Relaxed point defects in TaNb2C3 (C2/m)

Each is one defect in a periodic cell, named by the atoms that it adds and removes. Nearby atoms may have rearranged, and its site needn't be the most stable one. Unless it was free, the lattice is the bulk crystal's, which may come from another functional.

Si in place of one C atom (C35Nb24SiTa12), relaxed in PBEsol:
72
Lattice="3.6321 0 -10.272 -4.5353 -4.7166 -10.2716 -9.0706 0 -20.5433" pbc="T T T"
Ta -9.009 -3.258 -35.844
Nb -7.24 -3.152 -33.381
C -6.335 -4.714 -32.079
C -9.075 -3.138 -32.098
C -6.345 -1.581 -32.099
Ta -10.886 -3.155 -30.828
C -7.266 -3.097 -29.587
Nb -6.415 -4.595 -28.354
Nb -9.065 -3.154 -28.257
Nb -6.344 -1.563 -28.258
C -5.446 -3.13 -26.951
C -8.16 -4.713 -26.949
C -10.884 -3.139 -26.95
C -8.166 -1.582 -26.95
C -5.43 -0.007 -26.949
Nb -9.982 -4.714 -25.669
Ta -7.265 -3.147 -25.673
Ta -4.535 -1.573 -25.674
Nb -4.476 -4.613 -25.565
C -6.361 -4.711 -24.397
C -9.062 -3.132 -24.403
C -3.601 -3.097 -24.37
C -6.345 -1.583 -24.41
C -3.617 -0.039 -24.367
Nb -8.157 -4.708 -23.099
Nb -5.448 -3.143 -23.109
Nb -8.154 -1.564 -23.123
Nb -2.715 -1.565 -23.109
Nb -5.446 -0.01 -23.107
C -4.524 -4.713 -21.827
C -7.261 -3.13 -21.816
C -1.813 -3.139 -21.806
C -4.545 -1.581 -21.806
C -7.247 -0.006 -21.815
Nb -6.352 -4.708 -20.553
Ta -9.065 -3.136 -20.549
Ta -3.637 -3.144 -20.549
Ta -6.357 -1.57 -20.531
Ta -0.903 -1.569 -20.537
Nb -9.065 -0.009 -20.541
Nb -3.639 -0.002 -20.542
C -8.171 -4.709 -19.279
C -5.437 -3.131 -19.274
C -8.155 -1.582 -19.268
C -2.718 -1.583 -19.277
C -5.453 -0.003 -19.274
Nb -1.874 -3.267 -18.072
Nb -4.525 -4.712 -17.983
Nb -7.248 -3.151 -17.983
Nb -4.535 -1.562 -17.978
Nb -7.244 -0.002 -17.982
C -6.333 -4.714 -16.679
C -3.638 -3.138 -16.677
C -6.356 -1.583 -16.678
Si -0.899 -1.566 -16.709
Ta -5.447 -3.152 -15.403
Ta -2.851 -1.571 -15.304
C -1.809 -3.142 -14.125
C -4.572 -1.584 -14.091
C 0.92 -1.585 -14.126
Nb -3.625 -3.163 -12.827
Nb -0.905 -1.563 -12.845
Nb 1.832 -0.002 -12.839
C -2.726 -1.582 -11.543
Ta 0.905 -1.571 -10.28
C -3.62 -3.14 -9.005
C -0.859 -1.582 -9.046
C 1.789 -0.033 -9.043
Nb -2.574 -1.561 -7.805
Ta -0.908 -1.571 -5.131
Nb 1.804 -0.004 -5.124
C -0.007 -0.003 -3.861
